Relaxed structures from a DFT study of one F atom on free-standing monolayer 1H-MoS2 with O in place of one S of the upper face

They can include metastable forms, forms that only their symmetry keeps from distorting, and reference structures, such as a clean host or a free molecule. Many lattices were held, and may come from another functional. Learned potentials proposed many of the starting structures, and made any amorphous part.

A sheet (1 F, 27 Mo, 1 O and 53 S atoms, net moment 1 μB), relaxed in r2SCAN+rVV10:
82
Lattice="14.2902 8.2505 0 -14.2902 8.2505 0 0 0 17" pbc="T T F"
S 0.003 0.002 6.086
S -1.588 2.745 6.232
S 1.599 2.744 6.243
S -11.111 8.266 6.238
S 11.121 8.264 6.226
S -1.573 13.745 6.227
S 1.583 13.749 6.231
S -4.766 2.755 6.256
S -9.521 5.504 6.257
S -6.346 5.508 6.271
S -3.168 5.503 6.27
S 0.007 5.502 6.27
S 3.182 5.505 6.267
S 6.357 5.506 6.269
S -1.582 8.25 6.279
S 1.593 8.249 6.279
S -7.938 8.258 6.271
S -4.757 8.254 6.278
S 4.768 8.257 6.275
S 7.945 8.256 6.264
S -9.514 11.006 6.259
S -6.341 11.001 6.27
S -3.165 11 6.269
S 0.006 10.996 6.264
S 3.175 11.004 6.269
S 6.352 11.004 6.27
S -4.761 13.75 6.251
Mo -1.523 0.88 7.739
Mo 0.001 14.738 7.739
Mo -0.001 3.642 7.813
Mo -6.347 3.671 7.825
Mo -3.17 3.652 7.811
Mo 3.185 3.662 7.808
Mo -11.127 6.43 7.796
Mo -7.942 6.423 7.826
Mo -4.756 6.417 7.833
Mo -1.579 6.411 7.834
Mo 1.593 6.41 7.835
Mo 4.771 6.421 7.831
Mo 7.954 6.423 7.821
Mo 11.136 6.428 7.787
Mo -12.769 9.126 7.751
Mo -9.539 9.174 7.821
Mo -6.349 9.171 7.833
Mo -3.167 9.172 7.836
Mo 0.005 9.171 7.835
Mo 3.179 9.174 7.835
Mo 6.361 9.172 7.83
Mo 9.548 9.171 7.811
Mo -7.928 11.92 7.826
Mo -4.75 11.925 7.823
Mo -1.572 11.933 7.816
Mo 1.582 11.935 7.817
Mo 4.761 11.927 7.825
O -0.003 16.493 8.827
S -1.577 2.683 9.346
S 1.529 2.651 9.344
S 11.19 8.257 9.342
S -1.544 13.812 9.343
S 1.548 13.813 9.346
S -4.751 2.744 9.377
S -9.547 5.518 9.374
S -6.352 5.503 9.387
S -3.166 5.48 9.386
S 0.006 5.478 9.387
S 3.181 5.49 9.386
S 6.366 5.505 9.384
S 9.559 5.519 9.369
S -1.581 8.25 9.394
S -11.176 8.256 9.353
S -7.952 8.257 9.385
S -4.759 8.253 9.393
S 1.593 8.25 9.394
S 4.772 8.256 9.391
S 7.966 8.256 9.38
S -9.523 10.999 9.381
S -6.338 11.009 9.387
S -3.157 11.021 9.385
S 0.005 11.019 9.384
S 3.168 11.022 9.386
S 6.353 11.009 9.386
F 0.84 2.134 10.914

A sheet (1 F, 27 Mo, 1 O and 53 S atoms, net moment 1 μB), relaxed in r2SCAN+rVV10:
82
Lattice="14.2902 8.2505 0 -14.2902 8.2505 0 0 0 17" pbc="T T F"
S 0.003 16.493 6.041
S -1.597 2.74 6.203
S 1.593 2.737 6.202
S -6.35 5.491 6.239
S -3.176 5.488 6.238
S -0.003 5.495 6.224
S 3.174 5.486 6.236
S 6.348 5.493 6.235
S -7.943 8.245 6.232
S -4.765 8.243 6.238
S -1.59 8.239 6.236
S 1.589 8.241 6.234
S 4.764 8.241 6.241
S 7.942 8.247 6.234
S -11.118 8.257 6.193
S 11.113 8.254 6.189
S -9.527 10.996 6.228
S -6.355 10.99 6.233
S -3.174 10.99 6.226
S 0.001 10.984 6.219
S 3.175 10.992 6.229
S 6.353 10.992 6.239
S 9.526 10.997 6.237
S -4.772 13.738 6.212
S -1.577 13.736 6.183
S 1.581 13.734 6.184
S 4.769 13.74 6.216
Mo -12.768 9.121 7.705
Mo 12.768 9.109 7.693
Mo -3.162 14.663 7.747
Mo 0.004 14.725 7.693
Mo -0.002 3.646 7.771
Mo 3.166 3.64 7.786
Mo -3.166 3.65 7.798
Mo -7.948 6.411 7.789
Mo -4.763 6.41 7.798
Mo -1.587 6.403 7.793
Mo 1.585 6.405 7.79
Mo 4.761 6.404 7.797
Mo 7.946 6.41 7.787
Mo -9.546 9.161 7.78
Mo -6.358 9.161 7.795
Mo -3.174 9.163 7.794
Mo -0.001 9.16 7.79
Mo 3.173 9.162 7.795
Mo 6.355 9.159 7.798
Mo 9.546 9.16 7.785
Mo -7.942 11.909 7.793
Mo -4.76 11.912 7.783
Mo -1.577 11.921 7.771
Mo 1.578 11.922 7.773
Mo 4.757 11.915 7.788
Mo 7.94 11.908 7.801
Mo 3.159 14.668 7.75
O 0 16.482 8.785
S -1.558 2.702 9.298
S 1.559 2.669 9.318
S 0.006 5.475 9.342
S -11.188 8.244 9.307
S -7.962 8.245 9.347
S 7.958 8.241 9.349
S 11.181 8.234 9.306
S -9.538 10.984 9.347
S -6.348 10.998 9.349
S -3.162 11.01 9.342
S -0.001 11.008 9.339
S 3.161 11.01 9.344
S -4.738 13.753 9.331
S -1.546 13.8 9.298
S 1.547 13.8 9.301
S 4.736 13.758 9.335
S -6.358 5.497 9.355
S -3.176 5.488 9.354
S 3.166 5.475 9.351
S 6.357 5.493 9.352
S -4.765 8.248 9.354
S -1.586 8.241 9.352
S 1.584 8.241 9.351
S 4.762 8.242 9.355
S 6.344 10.997 9.355
S 9.534 10.981 9.356
F -1.524 3.429 10.959

A sheet (1 F, 27 Mo, 1 O and 53 S atoms, net moment 1 μB), relaxed in r2SCAN+rVV10:
82
Lattice="14.2902 8.2505 0 -14.2902 8.2505 0 0 0 17" pbc="T T F"
F 0.031 0.938 6.057
S 0.001 0.027 7.609
S -1.61 2.754 7.766
S 1.609 2.753 7.77
S -6.353 5.491 7.821
S -3.181 5.492 7.817
S -0.001 5.497 7.801
S 3.178 5.49 7.818
S 6.349 5.49 7.821
S -11.109 8.246 7.761
S -7.939 8.241 7.813
S -4.765 8.238 7.828
S -1.591 8.238 7.824
S 1.588 8.238 7.825
S 4.761 8.238 7.828
S 7.934 8.24 7.812
S 11.105 8.246 7.757
S -9.521 10.995 7.807
S -6.351 10.987 7.821
S -3.174 10.984 7.819
S -0.002 10.977 7.816
S 3.17 10.984 7.819
S 6.346 10.988 7.82
S 9.517 10.996 7.804
S -4.769 13.733 7.799
S -1.576 13.723 7.778
S 1.573 13.723 7.779
S 4.765 13.734 7.801
Mo -0.001 3.638 9.332
Mo -12.761 9.131 9.261
Mo 12.758 9.132 9.257
Mo -3.158 14.665 9.329
Mo -0.003 14.711 9.299
Mo 3.154 14.665 9.332
Mo -3.172 3.643 9.36
Mo 3.17 3.643 9.364
Mo -7.95 6.408 9.372
Mo -4.765 6.402 9.383
Mo -1.588 6.397 9.375
Mo 1.586 6.397 9.375
Mo 4.762 6.402 9.384
Mo 7.946 6.407 9.371
Mo -9.546 9.156 9.355
Mo -6.358 9.156 9.382
Mo -3.176 9.157 9.385
Mo -0.002 9.153 9.383
Mo 3.173 9.157 9.385
Mo 6.354 9.156 9.381
Mo 9.543 9.157 9.352
Mo -7.94 11.905 9.377
Mo -4.758 11.91 9.374
Mo -1.581 11.913 9.367
Mo 1.577 11.913 9.368
Mo 4.754 11.909 9.375
Mo 7.937 11.905 9.376
O -0.003 16.496 10.344
S -1.556 2.667 10.881
S 1.552 2.669 10.884
S -6.362 5.489 10.936
S -3.169 5.468 10.933
S -0.002 5.454 10.919
S 3.167 5.469 10.934
S 6.359 5.489 10.936
S -11.193 8.248 10.878
S -7.966 8.242 10.929
S -4.768 8.238 10.943
S -1.589 8.23 10.941
S 1.585 8.23 10.941
S 4.765 8.238 10.943
S 7.964 8.242 10.927
S 11.19 8.249 10.873
S -9.54 10.978 10.926
S -6.349 10.994 10.937
S -3.167 11.003 10.936
S -0.002 10.999 10.934
S 3.163 11.002 10.937
S 6.347 10.994 10.937
S 9.538 10.978 10.924
S -4.735 13.758 10.915
S -1.553 13.796 10.896
S 1.548 13.796 10.897
S 4.732 13.757 10.917

A sheet (1 F, 27 Mo, 1 O and 53 S atoms, net moment 1 μB), relaxed in r2SCAN+rVV10:
82
Lattice="14.2902 8.2505 0 -14.2902 8.2505 0 0 0 17" pbc="T T F"
F 11.104 9.061 6.095
S 0.003 16.489 7.58
S 1.595 2.737 7.737
S -1.589 2.754 7.736
S -11.116 8.253 7.734
S 11.118 8.291 7.746
S -1.574 13.726 7.735
S 1.577 13.734 7.734
S -4.776 2.764 7.768
S -6.352 5.498 7.784
S -3.178 5.493 7.779
S 0 5.5 7.767
S 3.174 5.487 7.778
S 6.348 5.49 7.778
S -7.942 8.244 7.779
S -4.764 8.241 7.79
S -1.591 8.241 7.785
S 1.588 8.24 7.783
S 4.76 8.241 7.783
S 7.934 8.242 7.766
S -9.524 10.994 7.77
S -6.352 10.986 7.782
S -3.173 10.988 7.78
S 0 10.982 7.771
S 3.171 10.992 7.776
S 6.349 10.994 7.779
S -4.771 13.729 7.761
S 4.766 13.74 7.763
Mo -1.526 0.88 9.231
Mo -12.769 9.12 9.241
Mo -0.003 14.732 9.239
Mo -3.168 3.645 9.324
Mo 0.001 3.644 9.303
Mo 3.167 3.64 9.324
Mo -7.95 6.411 9.336
Mo -4.763 6.406 9.346
Mo -1.586 6.401 9.339
Mo 1.586 6.4 9.337
Mo 4.761 6.404 9.34
Mo 7.947 6.41 9.326
Mo -9.548 9.16 9.323
Mo -6.358 9.158 9.345
Mo -3.174 9.161 9.346
Mo 0 9.158 9.341
Mo 3.172 9.162 9.341
Mo 6.355 9.158 9.335
Mo 9.545 9.17 9.306
Mo -7.941 11.907 9.338
Mo -4.761 11.909 9.336
Mo -1.575 11.918 9.326
Mo 1.576 11.922 9.323
Mo 4.755 11.914 9.334
Mo 7.937 11.913 9.34
Mo -3.159 14.657 9.303
Mo 3.157 14.668 9.296
O -0.005 16.492 10.325
S -1.558 2.674 10.85
S -11.194 8.247 10.848
S 11.187 8.251 10.84
S 1.542 13.805 10.847
S 1.555 2.67 10.851
S -6.36 5.494 10.901
S -3.168 5.471 10.896
S 0.001 5.463 10.886
S 3.169 5.47 10.893
S 6.359 5.494 10.893
S -7.965 8.244 10.895
S -4.765 8.242 10.905
S -1.586 8.236 10.902
S 1.587 8.236 10.899
S 4.765 8.242 10.897
S 7.963 8.245 10.881
S -9.541 10.984 10.89
S -6.351 10.996 10.899
S -3.163 11.009 10.895
S 0.001 11.005 10.892
S 3.161 11.009 10.892
S 6.346 10.994 10.895
S 9.54 10.983 10.887
S -4.74 13.756 10.881
S -1.545 13.802 10.852
S 4.732 13.757 10.881

A sheet (1 F, 27 Mo, 1 O and 53 S atoms, net moment 1 μB), relaxed in r2SCAN+rVV10:
82
Lattice="14.2902 8.2505 0 -14.2902 8.2505 0 0 0 17" pbc="T T F"
F 0.96 2.403 6.077
S -0.024 16.478 7.609
S -11.124 8.251 7.747
S -1.624 2.732 7.751
S 1.559 2.722 7.775
S -6.363 5.494 7.799
S -3.191 5.489 7.793
S -0.012 5.503 7.773
S 3.172 5.499 7.796
S 6.341 5.496 7.804
S 9.51 5.491 7.786
S -7.952 8.247 7.794
S -4.776 8.243 7.804
S -1.602 8.245 7.798
S 1.578 8.245 7.799
S 4.753 8.246 7.807
S 7.928 8.246 7.799
S 11.101 8.253 7.756
S -9.524 10.998 7.789
S -6.359 10.993 7.802
S -3.184 10.994 7.798
S -0.013 10.989 7.79
S 3.159 10.995 7.797
S 6.337 10.993 7.802
S 9.505 10.993 7.789
S -1.592 13.736 7.758
S 1.561 13.738 7.756
S 4.755 13.74 7.78
Mo 1.504 0.867 9.252
Mo -3.185 3.641 9.341
Mo -0.02 3.637 9.304
Mo -1.597 6.402 9.347
Mo 1.575 6.401 9.348
Mo 11.118 6.418 9.32
Mo 12.752 9.121 9.264
Mo -9.558 9.163 9.338
Mo 9.531 9.162 9.345
Mo -1.59 11.923 9.346
Mo 1.564 11.925 9.344
Mo -0.017 14.732 9.269
Mo 3.147 14.67 9.313
Mo 3.165 3.648 9.35
Mo -7.96 6.413 9.351
Mo -4.774 6.406 9.359
Mo 4.752 6.411 9.365
Mo 7.936 6.413 9.357
Mo -6.367 9.161 9.361
Mo -3.186 9.163 9.361
Mo -0.013 9.161 9.357
Mo 3.161 9.165 9.362
Mo 6.343 9.162 9.364
Mo -7.947 11.91 9.361
Mo -4.768 11.915 9.356
Mo 4.744 11.917 9.354
Mo 7.926 11.91 9.358
O 14.275 8.243 10.356
S -1.568 2.675 10.867
S 1.539 2.674 10.863
S -6.37 5.496 10.915
S -3.178 5.472 10.907
S -0.012 5.46 10.891
S 3.155 5.477 10.914
S 6.346 5.495 10.92
S 9.542 5.508 10.903
S -7.976 8.247 10.908
S -4.776 8.242 10.919
S -1.597 8.235 10.914
S 1.572 8.235 10.914
S 4.751 8.247 10.923
S 7.948 8.247 10.915
S 11.177 8.249 10.871
S -11.203 8.25 10.862
S -9.549 10.984 10.911
S -6.357 10.996 10.919
S -3.174 11.008 10.914
S -0.012 11.006 10.91
S 3.149 11.012 10.913
S 6.334 11.001 10.918
S 9.526 10.987 10.909
S -1.56 13.803 10.874
S 1.535 13.807 10.87
S 4.723 13.762 10.898

A sheet (1 F, 27 Mo, 1 O and 53 S atoms, net moment 1 μB), relaxed in r2SCAN+rVV10:
82
Lattice="14.2902 8.2505 0 -14.2902 8.2505 0 0 0 17" pbc="T T F"
S 0.086 0.05 6.825
S -1.6 2.834 6.946
S 1.655 13.7 6.946
S -4.784 2.78 7.012
S 1.609 2.776 6.967
S 4.766 2.752 7.006
S -9.495 5.488 6.997
S -6.348 5.51 7.015
S -3.184 5.522 7.015
S 0.004 5.535 6.996
S 3.176 5.507 7.008
S 6.328 5.494 7.021
S 9.452 5.458 6.985
S -7.934 8.248 7.011
S -4.772 8.249 7.023
S 1.597 8.25 7.014
S 4.757 8.245 7.02
S 7.91 8.249 7.023
S -11.082 8.257 6.968
S -1.593 8.255 7.02
S 11.017 8.32 6.991
S -6.369 10.983 7.023
S -3.192 10.977 7.024
S 0.015 10.97 7.012
S 3.191 10.984 7.014
S 6.352 10.996 7.019
S -1.576 13.632 6.992
Mo 1.586 0.916 8.48
Mo -1.514 1.084 8.503
Mo -0.004 3.691 8.534
Mo 0.181 14.649 8.503
Mo 3.194 14.653 8.535
Mo -6.358 3.686 8.578
Mo -3.168 3.688 8.566
Mo 3.172 3.668 8.558
Mo 6.336 3.659 8.579
Mo 10.956 6.326 8.575
Mo -7.936 6.42 8.573
Mo -4.769 6.422 8.583
Mo -1.587 6.424 8.573
Mo 1.592 6.42 8.571
Mo 4.749 6.414 8.582
Mo 7.913 6.397 8.582
F 12.705 7.336 8.564
Mo -9.528 9.165 8.56
Mo -6.362 9.156 8.584
Mo -3.187 9.156 8.584
Mo 0.012 9.153 8.577
Mo 3.177 9.161 8.581
Mo 6.335 9.164 8.583
Mo 9.476 9.209 8.574
Mo -4.794 11.906 8.583
Mo -1.577 11.853 8.574
Mo 1.61 11.914 8.565
Mo 4.77 11.916 8.573
O 0.135 0.078 9.568
S 1.568 2.711 10.086
S 4.743 2.739 10.128
S -4.77 2.778 10.133
S -1.555 2.785 10.129
S -9.527 5.506 10.122
S -6.357 5.51 10.143
S -3.172 5.507 10.136
S 0.006 5.498 10.121
S 3.162 5.486 10.135
S 6.326 5.49 10.143
S -7.959 8.247 10.137
S -4.773 8.246 10.148
S -1.586 8.246 10.139
S 1.593 8.242 10.141
S 4.754 8.245 10.146
S -11.159 8.254 10.087
S 7.92 8.252 10.138
S 11.052 8.324 10.129
S -6.374 10.985 10.144
S -3.184 10.985 10.139
S 0.021 10.982 10.133
S 3.183 11 10.135
S 6.348 11.005 10.138
S -1.556 13.66 10.129
S 1.634 13.762 10.129
S 9.461 5.464 10.175

A sheet (1 F, 27 Mo, 1 O and 53 S atoms, net moment 1 μB), relaxed in r2SCAN+rVV10:
82
Lattice="14.2902 8.2505 0 -14.2902 8.2505 0 0 0 17" pbc="T T F"
S 11.094 8.266 6.44
S -1.586 13.725 6.439
S 0.076 0.045 6.497
S 4.761 2.747 6.54
S -4.761 2.768 6.504
S -1.567 2.752 6.529
S -6.356 5.506 6.526
S -3.165 5.487 6.528
S 3.166 5.5 6.527
S 6.341 5.504 6.489
S 9.511 5.491 6.454
S -7.946 8.243 6.532
S -4.757 8.233 6.506
S -1.576 8.231 6.51
S 1.589 8.244 6.522
S 4.753 8.266 6.503
S 7.924 8.265 6.475
S -6.353 10.989 6.491
S -3.172 10.98 6.475
S 0.016 10.993 6.502
S 3.171 11.017 6.525
S 6.341 11.022 6.511
S 1.601 13.768 6.527
S -9.552 5.529 6.555
S 0.011 5.465 6.553
S 1.595 2.611 6.749
S -11.233 8.327 6.751
Mo 7.941 6.425 8.028
Mo 11.108 6.413 7.996
Mo 12.672 9.116 8.005
Mo 9.519 9.164 8.034
Mo -4.756 11.915 8.029
Mo -1.594 11.911 8.033
Mo -0.059 14.665 8.003
Mo -3.17 3.648 8.083
Mo -6.351 3.667 8.072
Mo 3.227 3.72 8.125
Mo 6.371 3.679 8.062
Mo -7.934 6.418 8.1
Mo -4.756 6.409 8.079
Mo -1.583 6.412 8.089
Mo 1.591 6.422 8.097
Mo 4.77 6.436 8.064
Mo -9.459 9.185 8.13
Mo -6.333 9.164 8.068
Mo -3.168 9.162 8.055
Mo -0.001 9.167 8.07
Mo 3.173 9.178 8.076
Mo 6.35 9.177 8.054
Mo 1.576 11.931 8.081
Mo 4.761 11.923 8.088
Mo -0.01 3.671 8.155
Mo 3.172 14.657 8.156
Mo 1.423 0.825 8.474
O -0.255 16.351 9.091
S -1.598 2.664 9.646
S -6.337 5.489 9.643
S -3.172 5.484 9.643
S 6.377 5.522 9.609
S 9.538 5.507 9.574
S 7.945 8.247 9.599
S 11.107 8.221 9.583
S -4.744 8.252 9.627
S -1.591 8.259 9.631
S 1.586 8.268 9.639
S 4.774 8.266 9.624
S -6.321 11.014 9.611
S -3.175 11.008 9.599
S -0.022 11.009 9.619
S 3.163 11.01 9.641
S 6.356 10.993 9.632
S 9.524 10.977 9.622
S -1.616 13.758 9.581
S 1.507 13.782 9.645
S 4.822 2.786 9.669
S 1.644 2.917 9.717
S -0.007 5.529 9.677
S 3.204 5.559 9.664
S -10.952 8.215 9.721
S -7.876 8.247 9.668
S 4.782 13.729 9.678
F 1.162 0.695 10.561

A sheet (27 Mo, 1 O and 53 S atoms), relaxed in r2SCAN+rVV10:
81
Lattice="14.2902 8.2505 0 -14.2902 8.2505 0 0 0 17" pbc="T T F"
S 0.004 0.002 6.847
S -1.592 2.744 6.991
S 1.602 2.745 6.991
S -4.763 2.755 7.023
S 4.773 2.755 7.022
S -9.519 5.501 7.017
S -6.346 5.504 7.034
S -3.173 5.499 7.03
S 0.005 5.506 7.016
S 3.182 5.499 7.03
S 6.356 5.505 7.033
S 9.529 5.501 7.016
S -11.113 8.264 6.991
S -7.937 8.255 7.03
S -4.759 8.252 7.039
S -1.585 8.252 7.034
S 1.594 8.252 7.034
S 4.768 8.253 7.039
S 7.946 8.256 7.03
S 11.122 8.264 6.991
S -6.345 11.001 7.033
S -3.167 11.003 7.03
S 0.004 10.998 7.023
S 3.176 11.003 7.03
S 6.354 11.002 7.035
S -1.572 13.749 6.991
S 1.581 13.749 6.991
Mo -1.519 0.882 8.501
Mo 1.528 0.882 8.501
Mo 0.004 14.744 8.501
Mo 0.005 3.65 8.552
Mo -6.346 3.668 8.591
Mo -3.164 3.652 8.577
Mo 3.173 3.652 8.576
Mo 6.356 3.669 8.59
Mo -11.127 6.429 8.552
Mo -7.943 6.422 8.587
Mo -4.757 6.415 8.595
Mo -1.581 6.411 8.587
Mo 1.59 6.411 8.587
Mo 4.766 6.415 8.594
Mo 7.952 6.422 8.587
Mo 11.136 6.429 8.552
Mo -9.541 9.171 8.576
Mo -6.351 9.17 8.594
Mo -3.168 9.173 8.595
Mo 0.004 9.171 8.591
Mo 3.177 9.173 8.595
Mo 6.36 9.17 8.595
Mo 9.55 9.171 8.577
Mo -4.752 11.925 8.586
Mo -1.572 11.934 8.577
Mo 1.581 11.935 8.577
Mo 4.761 11.925 8.587
O 0.005 0.003 9.591
S -4.746 2.745 10.143
S -1.551 2.686 10.105
S 1.56 2.685 10.105
S 4.756 2.745 10.142
S -9.55 5.518 10.134
S -3.163 5.482 10.145
S 0.005 5.471 10.134
S 3.172 5.482 10.145
S 6.362 5.503 10.149
S 9.559 5.518 10.134
S -1.581 8.247 10.15
S 1.59 8.247 10.15
S -11.184 8.258 10.105
S -7.956 8.256 10.145
S 7.966 8.255 10.145
S 11.194 8.258 10.105
S -6.343 11.008 10.149
S -3.157 11.02 10.145
S 0.004 11.018 10.142
S 3.166 11.02 10.146
S -1.541 13.814 10.105
S 1.55 13.814 10.105
S -6.353 5.503 10.15
S -4.759 8.253 10.153
S 4.768 8.252 10.153
S 6.352 11.007 10.15
